Relaxed crystal structures

CuFeO(AsO4) (Pnnm), relaxed in r2SCAN:
{"group": "Pnnm", "cell": {"a": 8.587, "b": 8.464, "c": 5.863}, "sites": [["Cu", "4e", 0, 0, 0.2401], ["Fe", "4g", 0.1192, 0.3409, 0], ["As", "4g", 0.2438, 0.2308, 0.5], ["O", "4g", 0.0732, 0.1295, 0.5], ["O", "4g", 0.0667, 0.1344, 0], ["O", "4g", 0.3917, 0.0952, 0.5], ["O", "8h", 0.2503, 0.3475, 0.2669]]}

CuCrO(AsO4) (Pnma), relaxed in r2SCAN:
{"group": "Pnma", "cell": {"a": 7.446, "b": 6.551, "c": 7.422}, "sites": [["Cu", "4a", 0, 0, 0], ["Cr", "4c", 0.3408, 0.25, 0.2291], ["As", "4c", 0.3943, 0.75, 0.1282], ["O", "4c", 0.09, 0.25, 0.1441], ["O", "4c", 0.2146, 0.75, -0.007], ["O", "4c", 0.5898, 0.75, 0.0204], ["O", "8d", 0.3734, 0.547, 0.2675]]}

LiMn2CuAs2 (P4/nmm), relaxed in r2SCAN:
{"group": "P4/nmm", "origin": 2, "cell": {"a": 4.072, "c": 12.335}, "sites": [["Cu", "2a", 0.75, 0.25, 0], ["Mn", "4f", 0.75, 0.25, 0.2396], ["As", "2c", 0.25, 0.25, 0.1164], ["As", "2c", 0.25, 0.25, 0.6372], ["Li", "2c", 0.25, 0.25, 0.4245]]}

LiMn2CuAs2 (P4222), relaxed in r2SCAN:
{"group": "P4_222", "cell": {"a": 5.886, "c": 5.886}, "sites": [["Mn", "2a", 0, 0, 0], ["Mn", "2d", 0.5, 0, 0], ["Cu", "2b", 0.5, 0.5, 0], ["Li", "2c", 0, 0.5, 0], ["As", "4n", 0.253, 0.253, 0.25]]}

NaMn2CuAs2 (I41md), relaxed in r2SCAN:
{"group": "I4_1md", "cell": {"a": 4.185, "c": 25.898}, "sites": [["Mn", "4a", 0, 0, 0.25], ["Mn", "4a", 0, 0, 0.7484], ["As", "4a", 0, 0, 0.9431], ["As", "4a", 0, 0, 0.5565], ["Cu", "4a", 0, 0, 0.8515], ["Na", "4a", 0, 0, 0.3949]]}

NaMn2CuAs2 (I41md), relaxed in HSE06:
{"group": "I4_1md", "cell": {"a": 4.268, "c": 26.24}, "sites": [["Mn", "4a", 0, 0, 0.25], ["Mn", "4a", 0, 0, 0.7478], ["As", "4a", 0, 0, 0.9429], ["As", "4a", 0, 0, 0.5565], ["Cu", "4a", 0, 0, 0.8515], ["Na", "4a", 0, 0, 0.3939]]}

NaMn2CuAs2 (P4/nmm), relaxed in r2SCAN:
{"group": "P4/nmm", "origin": 2, "cell": {"a": 4.158, "c": 12.819}, "sites": [["Cu", "2a", 0.75, 0.25, 0], ["Mn", "4f", 0.75, 0.25, 0.2249], ["As", "2c", 0.25, 0.25, 0.109], ["As", "2c", 0.25, 0.25, 0.6583], ["Na", "2c", 0.25, 0.25, 0.4211]]}

NaMn2CuAs2 (Amm2), relaxed in r2SCAN:
{"group": "Amm2", "cell": {"a": 4.17, "b": 4.21, "c": 12.944}, "sites": [["Mn", "2b", 0.5, 0, 0], ["Mn", "2a", 0, 0, 0.4955], ["As", "2a", 0, 0, 0.8857], ["As", "2b", 0.5, 0, 0.6122], ["Cu", "2a", 0, 0, 0.7025], ["Na", "2b", 0.5, 0, 0.2891]]}

NaMn2CuAs2 (Pmmn), relaxed in r2SCAN:
{"group": "Pmmn", "origin": 2, "cell": {"a": 4.166, "b": 4.211, "c": 12.943}, "sites": [["Mn", "2b", 0.25, 0.75, 0.0044], ["Mn", "2a", 0.25, 0.25, 0.5007], ["As", "2a", 0.25, 0.25, 0.1144], ["As", "2b", 0.25, 0.75, 0.6123], ["Cu", "2b", 0.25, 0.75, 0.7957], ["Na", "2b", 0.25, 0.75, 0.2915]]}
